Relaxed structures from a DFT study of SiClI2 adsorbed on Si-terminated tetragonal MoSi2(112)

They can include metastable forms and reference structures, such as a clean host or a free molecule. Learned potentials proposed many of the starting structures, and made any amorphous part.

A slab (ClI2Mo24Si61), relaxed in rev-vdW-DF2 with the first 48 atoms held:
88
Lattice="12.8556 0 0 -3.222 9.6417 0 0 0 25" pbc="T T F"
Si 3.178 3.18 6
Si 9.606 3.18 6
Si -0.039 6.394 6
Si 6.389 6.394 6
Si 3.172 9.608 6
Si 9.6 9.608 6
Si 5.609 2.397 6.673
Si 12.036 2.397 6.673
Si 2.392 5.611 6.673
Si 8.82 5.611 6.673
Si -0.825 8.825 6.673
Si 5.603 8.825 6.673
Mo 1.581 1.583 7.321
Mo 8.009 1.583 7.321
Mo 4.793 4.797 7.321
Mo 11.22 4.797 7.321
Mo 1.576 8.011 7.321
Mo 8.004 8.011 7.321
Si 3.982 0.769 7.968
Si 10.41 0.769 7.968
Si 0.765 3.983 7.968
Si 7.193 3.983 7.968
Si 3.977 7.197 7.968
Si 10.404 7.197 7.968
Si 3.196 3.199 8.641
Si 9.624 3.199 8.641
Si -0.02 6.413 8.641
Si 6.407 6.413 8.641
Si 3.191 9.627 8.641
Si 9.619 9.627 8.641
Mo 5.597 2.385 9.289
Mo 12.024 2.385 9.289
Mo 2.38 5.599 9.289
Mo 8.808 5.599 9.289
Mo -0.836 8.813 9.289
Mo 5.591 8.813 9.289
Si 1.57 1.571 9.937
Si 7.997 1.571 9.937
Si 4.781 4.785 9.937
Si 11.209 4.785 9.937
Si 1.564 7.999 9.937
Si 7.992 7.999 9.937
Si 4 0.787 10.609
Si 10.428 0.787 10.609
Si 0.784 4.001 10.609
Si 7.212 4.001 10.609
Si 3.995 7.215 10.609
Si 10.423 7.215 10.609
Mo 3.186 3.189 11.267
Mo 9.618 3.198 11.257
Mo -0.042 6.409 11.3
Mo 6.399 6.401 11.268
Mo 3.184 9.609 11.258
Mo 9.62 9.595 11.276
Si 5.614 2.407 11.843
Si 8.797 5.627 11.83
Si 5.602 8.825 11.85
Si -0.833 8.852 11.848
Si 12.05 2.386 11.863
Si 2.39 5.605 11.863
Si 8.004 1.547 12.712
Si 1.613 1.572 12.739
Si 4.805 4.776 12.719
Si 11.233 4.767 12.704
Si 1.636 8.006 12.652
Si 7.997 7.992 12.748
Mo 4.053 0.813 13.149
Mo 10.453 0.8 13.155
Mo 0.806 4.012 13.181
Mo 7.228 4.009 13.164
Mo 4.017 7.233 13.175
Mo -2.421 7.253 13.295
Si 0.002 0.004 13.829
Si 9.639 3.072 13.822
Si 3.225 3.116 13.876
Si -0.006 6.296 13.884
Si 6.432 6.35 13.876
Si 3.228 9.574 13.865
Si 5.837 2.292 14.317
Si 9.114 5.317 14.308
Si 2.695 5.451 14.342
Si -0.304 8.616 14.332
Si 5.837 8.714 14.339
Si -0.634 2.326 14.383
Si 10.103 7.498 15.731
Cl 8.547 8.499 16.735
I 9.724 5.158 17.019
I -0.698 8.517 17.097

A slab (ClI2Mo24Si61), relaxed in rev-vdW-DF2 with the first 48 atoms held:
88
Lattice="12.8556 0 0 -3.222 9.6417 0 0 0 25" pbc="T T F"
Si 3.178 3.18 6
Si 9.606 3.18 6
Si -0.039 6.394 6
Si 6.389 6.394 6
Si 3.172 9.608 6
Si 9.6 9.608 6
Si 5.609 2.397 6.673
Si 12.036 2.397 6.673
Si 2.392 5.611 6.673
Si 8.82 5.611 6.673
Si -0.825 8.825 6.673
Si 5.603 8.825 6.673
Mo 1.581 1.583 7.321
Mo 8.009 1.583 7.321
Mo 4.793 4.797 7.321
Mo 11.22 4.797 7.321
Mo 1.576 8.011 7.321
Mo 8.004 8.011 7.321
Si 3.982 0.769 7.968
Si 10.41 0.769 7.968
Si 0.765 3.983 7.968
Si 7.193 3.983 7.968
Si 3.977 7.197 7.968
Si 10.404 7.197 7.968
Si 3.196 3.199 8.641
Si 9.624 3.199 8.641
Si -0.02 6.413 8.641
Si 6.407 6.413 8.641
Si 3.191 9.627 8.641
Si 9.619 9.627 8.641
Mo 5.597 2.385 9.289
Mo 12.024 2.385 9.289
Mo 2.38 5.599 9.289
Mo 8.808 5.599 9.289
Mo -0.836 8.813 9.289
Mo 5.591 8.813 9.289
Si 1.57 1.571 9.937
Si 7.997 1.571 9.937
Si 4.781 4.785 9.937
Si 11.209 4.785 9.937
Si 1.564 7.999 9.937
Si 7.992 7.999 9.937
Si 4 0.787 10.609
Si 10.428 0.787 10.609
Si 0.784 4.001 10.609
Si 7.212 4.001 10.609
Si 3.995 7.215 10.609
Si 10.423 7.215 10.609
Mo 3.189 3.189 11.264
Mo 9.627 3.187 11.257
Mo -0.027 6.403 11.263
Mo 6.397 6.409 11.262
Mo 3.185 9.619 11.266
Mo 9.61 9.617 11.263
Si 5.612 2.401 11.849
Si 12.033 2.404 11.848
Si 2.391 5.617 11.845
Si 8.825 5.617 11.844
Si -0.829 8.831 11.847
Si 5.6 8.832 11.847
Si 1.59 1.569 12.73
Si 8.013 1.582 12.745
Si 4.809 4.778 12.739
Si 11.229 4.782 12.731
Si 1.587 7.995 12.727
Si 8.012 7.993 12.724
Mo 7.234 4.014 13.134
Mo 4.017 0.801 13.161
Mo 10.446 0.803 13.168
Mo 0.81 4.019 13.171
Mo -2.411 7.233 13.175
Mo 4.018 7.237 13.174
Si 3.236 3.133 13.862
Si 9.633 3.143 13.87
Si 6.427 6.337 13.873
Si 0.001 6.354 13.863
Si 3.192 9.587 13.861
Si 9.639 9.573 13.862
Si -0.611 2.299 14.318
Si 2.627 5.498 14.313
Si 8.989 5.514 14.306
Si -0.587 8.72 14.314
Si 5.823 8.712 14.315
Si 5.826 2.292 14.404
Si 5.878 2.451 16.745
I 4.995 4.679 17.41
I 8.251 2.248 17.456
Cl 4.791 0.992 17.742

A slab (ClI2Mo24Si61), relaxed in rev-vdW-DF2 with the first 48 atoms held:
88
Lattice="12.8556 0 0 -3.222 9.6417 0 0 0 25" pbc="T T F"
Si 3.178 3.18 6
Si 9.606 3.18 6
Si -0.039 6.394 6
Si 6.389 6.394 6
Si 3.172 9.608 6
Si 9.6 9.608 6
Si 5.609 2.397 6.673
Si 12.036 2.397 6.673
Si 2.392 5.611 6.673
Si 8.82 5.611 6.673
Si -0.825 8.825 6.673
Si 5.603 8.825 6.673
Mo 1.581 1.583 7.321
Mo 8.009 1.583 7.321
Mo 4.793 4.797 7.321
Mo 11.22 4.797 7.321
Mo 1.576 8.011 7.321
Mo 8.004 8.011 7.321
Si 3.982 0.769 7.968
Si 10.41 0.769 7.968
Si 0.765 3.983 7.968
Si 7.193 3.983 7.968
Si 3.977 7.197 7.968
Si 10.404 7.197 7.968
Si 3.196 3.199 8.641
Si 9.624 3.199 8.641
Si -0.02 6.413 8.641
Si 6.407 6.413 8.641
Si 3.191 9.627 8.641
Si 9.619 9.627 8.641
Mo 5.597 2.385 9.289
Mo 12.024 2.385 9.289
Mo 2.38 5.599 9.289
Mo 8.808 5.599 9.289
Mo -0.836 8.813 9.289
Mo 5.591 8.813 9.289
Si 1.57 1.571 9.937
Si 7.997 1.571 9.937
Si 4.781 4.785 9.937
Si 11.209 4.785 9.937
Si 1.564 7.999 9.937
Si 7.992 7.999 9.937
Si 4 0.787 10.609
Si 10.428 0.787 10.609
Si 0.784 4.001 10.609
Si 7.212 4.001 10.609
Si 3.995 7.215 10.609
Si 10.423 7.215 10.609
Mo 3.189 3.181 11.258
Mo 9.625 3.168 11.275
Mo -0.031 6.403 11.267
Mo 6.401 6.412 11.257
Mo 3.183 9.615 11.267
Mo 9.596 9.622 11.3
Si 12.028 2.425 11.848
Si 2.397 5.621 11.843
Si 5.581 8.842 11.829
Si 5.607 2.397 11.85
Si 8.833 5.601 11.863
Si -0.827 8.819 11.863
Si 1.641 1.578 12.653
Si 8.002 1.565 12.749
Si 4.787 4.762 12.712
Si 11.252 4.786 12.738
Si 1.588 7.991 12.719
Si 8.017 7.981 12.704
Mo 0.837 4.028 13.149
Mo 4.022 0.805 13.175
Mo 7.236 4.014 13.155
Mo -2.41 7.226 13.181
Mo 4.011 7.223 13.164
Mo 10.441 0.826 13.295
Si 9.641 3.218 13.827
Si 6.422 6.286 13.823
Si 3.232 3.147 13.866
Si 0.009 6.331 13.875
Si 9.633 9.511 13.886
Si 3.217 9.566 13.876
Si -0.297 2.191 14.333
Si 5.836 2.29 14.339
Si 2.621 5.507 14.318
Si 5.897 8.532 14.304
Si -0.523 8.665 14.342
Si 9.005 5.539 14.383
Si 10.109 1.067 15.732
Cl 8.549 2.068 16.73
I 6.519 8.375 17.021
I -0.693 2.094 17.097

A slab (ClI2Mo24Si61), relaxed in rev-vdW-DF2 with the first 48 atoms held:
88
Lattice="12.8556 0 0 -3.222 9.6417 0 0 0 25" pbc="T T F"
Si 3.178 3.18 6
Si 9.606 3.18 6
Si -0.039 6.394 6
Si 6.389 6.394 6
Si 3.172 9.608 6
Si 9.6 9.608 6
Si 5.609 2.397 6.673
Si 12.036 2.397 6.673
Si 2.392 5.611 6.673
Si 8.82 5.611 6.673
Si -0.825 8.825 6.673
Si 5.603 8.825 6.673
Mo 1.581 1.583 7.321
Mo 8.009 1.583 7.321
Mo 4.793 4.797 7.321
Mo 11.22 4.797 7.321
Mo 1.576 8.011 7.321
Mo 8.004 8.011 7.321
Si 3.982 0.769 7.968
Si 10.41 0.769 7.968
Si 0.765 3.983 7.968
Si 7.193 3.983 7.968
Si 3.977 7.197 7.968
Si 10.404 7.197 7.968
Si 3.196 3.199 8.641
Si 9.624 3.199 8.641
Si -0.02 6.413 8.641
Si 6.407 6.413 8.641
Si 3.191 9.627 8.641
Si 9.619 9.627 8.641
Mo 5.597 2.385 9.289
Mo 12.024 2.385 9.289
Mo 2.38 5.599 9.289
Mo 8.808 5.599 9.289
Mo -0.836 8.813 9.289
Mo 5.591 8.813 9.289
Si 1.57 1.571 9.937
Si 7.997 1.571 9.937
Si 4.781 4.785 9.937
Si 11.209 4.785 9.937
Si 1.564 7.999 9.937
Si 7.992 7.999 9.937
Si 4 0.787 10.609
Si 10.428 0.787 10.609
Si 0.784 4.001 10.609
Si 7.212 4.001 10.609
Si 3.995 7.215 10.609
Si 10.423 7.215 10.609
Mo 3.189 3.191 11.266
Mo 9.625 3.187 11.258
Mo -0.027 6.404 11.264
Mo 6.397 6.409 11.261
Mo 3.186 9.617 11.263
Mo 9.609 9.617 11.264
Si 12.032 2.403 11.848
Si 2.391 5.617 11.848
Si 8.823 5.618 11.843
Si -0.83 8.833 11.845
Si 5.599 8.832 11.846
Si 5.613 2.4 11.852
Si 1.59 1.57 12.732
Si 8.011 1.581 12.741
Si 4.811 4.779 12.732
Si 11.23 4.782 12.727
Si 1.59 7.996 12.723
Si 8.012 7.994 12.728
Mo 7.233 4.014 13.138
Mo 4.02 0.803 13.156
Mo 10.445 0.804 13.167
Mo 0.808 4.019 13.171
Mo -2.41 7.234 13.175
Mo 4.018 7.237 13.175
Si 3.234 3.129 13.869
Si 9.63 3.138 13.873
Si 6.429 6.34 13.868
Si 0.002 6.352 13.865
Si 3.187 9.58 13.861
Si 9.639 9.573 13.864
Si -0.614 2.3 14.318
Si 2.626 5.496 14.315
Si 9.005 5.503 14.302
Si -0.574 8.715 14.307
Si 5.82 8.716 14.315
Si 5.843 2.278 14.414
Si 5.957 2.161 16.759
I 8.333 2.456 17.433
I 1.982 9.599 17.622
Cl 4.835 3.662 17.659

A slab (ClI2Mo24Si61), relaxed in rev-vdW-DF2 with the first 48 atoms held:
88
Lattice="12.8556 0 0 -3.222 9.6417 0 0 0 25" pbc="T T F"
Si 3.178 3.18 6
Si 9.606 3.18 6
Si -0.039 6.394 6
Si 6.389 6.394 6
Si 3.172 9.608 6
Si 9.6 9.608 6
Si 5.609 2.397 6.673
Si 12.036 2.397 6.673
Si 2.392 5.611 6.673
Si 8.82 5.611 6.673
Si -0.825 8.825 6.673
Si 5.603 8.825 6.673
Mo 1.581 1.583 7.321
Mo 8.009 1.583 7.321
Mo 4.793 4.797 7.321
Mo 11.22 4.797 7.321
Mo 1.576 8.011 7.321
Mo 8.004 8.011 7.321
Si 3.982 0.769 7.968
Si 10.41 0.769 7.968
Si 0.765 3.983 7.968
Si 7.193 3.983 7.968
Si 3.977 7.197 7.968
Si 10.404 7.197 7.968
Si 3.196 3.199 8.641
Si 9.624 3.199 8.641
Si -0.02 6.413 8.641
Si 6.407 6.413 8.641
Si 3.191 9.627 8.641
Si 9.619 9.627 8.641
Mo 5.597 2.385 9.289
Mo 12.024 2.385 9.289
Mo 2.38 5.599 9.289
Mo 8.808 5.599 9.289
Mo -0.836 8.813 9.289
Mo 5.591 8.813 9.289
Si 1.57 1.571 9.937
Si 7.997 1.571 9.937
Si 4.781 4.785 9.937
Si 11.209 4.785 9.937
Si 1.564 7.999 9.937
Si 7.992 7.999 9.937
Si 4 0.787 10.609
Si 10.428 0.787 10.609
Si 0.784 4.001 10.609
Si 7.212 4.001 10.609
Si 3.995 7.215 10.609
Si 10.423 7.215 10.609
Mo 3.198 3.187 11.258
Mo 9.616 3.189 11.26
Mo -0.03 6.408 11.262
Mo 6.401 6.403 11.264
Mo 3.181 9.617 11.264
Mo 9.614 9.619 11.264
Si 5.604 2.406 11.848
Si 2.397 5.617 11.843
Si 8.819 5.617 11.847
Si -0.828 8.832 11.847
Si 5.598 8.831 11.845
Si 12.04 2.401 11.851
Si 1.585 1.581 12.738
Si 8.02 1.569 12.726
Si 4.803 4.782 12.732
Si 11.237 4.775 12.738
Si 1.584 7.993 12.726
Si 8.018 7.994 12.723
Mo 0.806 4.013 13.14
Mo 4.018 0.804 13.171
Mo 10.448 0.803 13.157
Mo 7.239 4.019 13.171
Mo -2.408 7.236 13.174
Mo 4.017 7.234 13.175
Si 3.209 3.142 13.865
Si 9.663 3.126 13.863
Si 0.001 6.338 13.87
Si 6.431 6.351 13.866
Si 3.212 9.566 13.865
Si 9.615 9.575 13.864
Si 5.839 2.285 14.315
Si 2.571 5.51 14.305
Si 9.074 5.482 14.314
Si -0.603 8.712 14.316
Si 5.858 8.711 14.308
Si -0.58 2.268 14.406
Si -0.568 2.252 16.754
Cl 1.336 2.708 17.454
I 10.732 3.999 17.601
I 11.694 0.024 17.675
